Relaxed structures from a DFT study of the aqueous cleavage of the Si-O bond of Si(OH)2-O in the ring Si(OH)2O(SiH2O)4 (a cluster model of SiO2) by HF2⁻; 3 further explicit waters

They can include metastable forms and fragments. Learned potentials proposed many of the starting structures.

The reactants' complex (2 F, 17 H, 10 O and 5 Si atoms, charge -1, singlet), relaxed in B3LYP-D4 in a continuum of water:
34
pbc="F F F"
O -1.227 -0.499 2.362
Si 0.031 -0.539 1.343
O -0.258 -1.264 -0.086
O 1.2 -1.405 2.074
Si 2.287 -2.621 1.972
O 3.008 -2.629 0.504
Si 2.951 -2.545 -1.127
O 2.886 -0.981 -1.594
Si 2.155 0.278 -2.338
O 1.819 1.448 -1.249
Si 1.656 1.92 0.31
O 0.559 0.989 1.087
F -1.87 -0.028 -1.703
F -1.46 2.246 -1.758
O -4.188 -0.294 -0.425
O -3.266 1.067 1.797
O -2.073 3.286 0.674
H -2.002 0.111 2.162
H -0.862 -0.811 -0.733
H 3.328 -2.391 2.99
H 1.596 -3.912 2.174
H 4.207 -3.126 -1.639
H 1.766 -3.267 -1.634
H 3.093 0.841 -3.329
H 0.903 -0.177 -2.974
H 2.963 1.79 0.99
H 1.172 3.311 0.316
H -1.636 1.21 -1.741
H -3.346 -0.256 -0.941
H -4.32 -1.233 -0.227
H -3.669 0.597 1.027
H -2.88 1.892 1.415
H -2.683 4.025 0.528
H -1.84 2.967 -0.226

The products' complex (2 F, 17 H, 10 O and 5 Si atoms, charge -1, singlet), relaxed in B3LYP-D4 in a continuum of water:
34
pbc="F F F"
O -1.65 -0.668 0.929
Si -0.635 -0.526 2.167
O 0.522 -1.643 2.263
O -0.079 0.999 2.152
Si 1.108 2.063 2.52
O 2.227 2.077 1.325
Si 3.044 1.262 0.169
O 1.985 0.413 -0.771
Si 0.819 0.703 -1.906
O -0.121 1.938 -1.411
Si -1.515 2.554 -0.801
O -2.593 1.361 -0.475
F -1.456 -0.672 3.55
F -2.155 -2.59 -0.459
O 0.03 -3.642 -1.371
O 1.865 -2.329 0.129
O -3.161 -0.871 -2.277
H -1.845 -1.535 0.375
H 1.044 -1.917 1.443
H 0.516 3.408 2.608
H 1.761 1.656 3.782
H 3.947 0.272 0.785
H 3.759 2.252 -0.659
H 0.041 -0.539 -2.041
H 1.478 1.1 -3.166
H -1.159 3.321 0.411
H -2.145 3.418 -1.819
H -2.288 0.622 0.123
H -0.831 -3.246 -1.056
H 0.092 -3.4 -2.307
H 2.005 -1.464 -0.298
H 1.225 -2.808 -0.461
H -2.806 -1.544 -1.65
H -3.029 -0.028 -1.803

An intermediate (2 F, 17 H, 10 O and 5 Si atoms, charge -1, singlet), relaxed in B3LYP-D4 in a continuum of water:
34
pbc="F F F"
O -1.593 -0.224 1.792
Si -0.073 -0.514 1.14
O 1.295 0.213 1.799
O 0.108 -1.602 -0.123
Si 0.304 -3.228 -0.132
O 0.37 -3.68 -1.717
Si 0.761 -3.068 -3.184
O 1.913 -1.913 -3.029
Si 2.265 -0.418 -2.451
O 0.918 0.501 -2.38
Si -0.486 0.828 -1.583
O -0.285 0.818 0.033
F 0.128 -1.854 2.274
F -2.793 3.732 1.65
O 1.265 2.678 3.021
O -0.52 3.28 1.091
O -3.664 1.229 0.677
H -1.839 -0.832 2.504
H 1.71 -0.339 2.478
H -0.848 -3.933 0.464
H 1.578 -3.624 0.502
H 1.318 -4.159 -4.006
H -0.443 -2.475 -3.803
H 3.194 0.216 -3.406
H 2.872 -0.551 -1.112
H -0.868 2.204 -1.967
H -1.513 -0.135 -2.032
H 0.1 3.225 1.864
H 2.128 3.099 2.891
H 1.343 1.791 2.59
H -1.787 3.54 1.433
H -0.466 2.372 0.688
H -3.468 2.132 0.992
H -2.925 0.69 1.041

An intermediate (2 F, 17 H, 10 O and 5 Si atoms, charge -1, singlet), relaxed in B3LYP-D4 in a continuum of water:
34
pbc="F F F"
O 1.005 0.483 1.778
Si -0.05 1.145 0.676
O 0.343 2.407 -0.313
O -1.459 0.344 0.351
Si -2.07 -1.163 0.266
O -1.663 -2.017 1.607
Si -0.959 -2.081 3.08
O 0.591 -2.579 2.947
Si 2.117 -2.442 2.385
O 2.131 -2.097 0.782
Si 2.291 -0.874 -0.293
O 0.853 -0.081 -0.552
F 0.025 -0.121 -2.777
F -0.759 2.178 1.804
O 1.536 2.076 -2.765
O -2.334 1.032 -3.111
O -1.976 3.387 -1.639
H 0.962 0.863 2.667
H 0.842 2.245 -1.149
H -1.552 -1.899 -0.904
H -3.541 -1.044 0.209
H -1.007 -0.751 3.721
H -1.675 -3.095 3.877
H 2.755 -3.764 2.548
H 2.844 -1.401 3.139
H 3.324 0.073 0.16
H 2.64 -1.481 -1.593
H 0.439 -0.131 -1.569
H 0.984 1.288 -2.983
H 1.205 2.786 -3.335
H -3.021 0.443 -2.766
H -1.481 0.549 -2.972
H -1.181 3.153 -1.118
H -2.158 2.57 -2.156
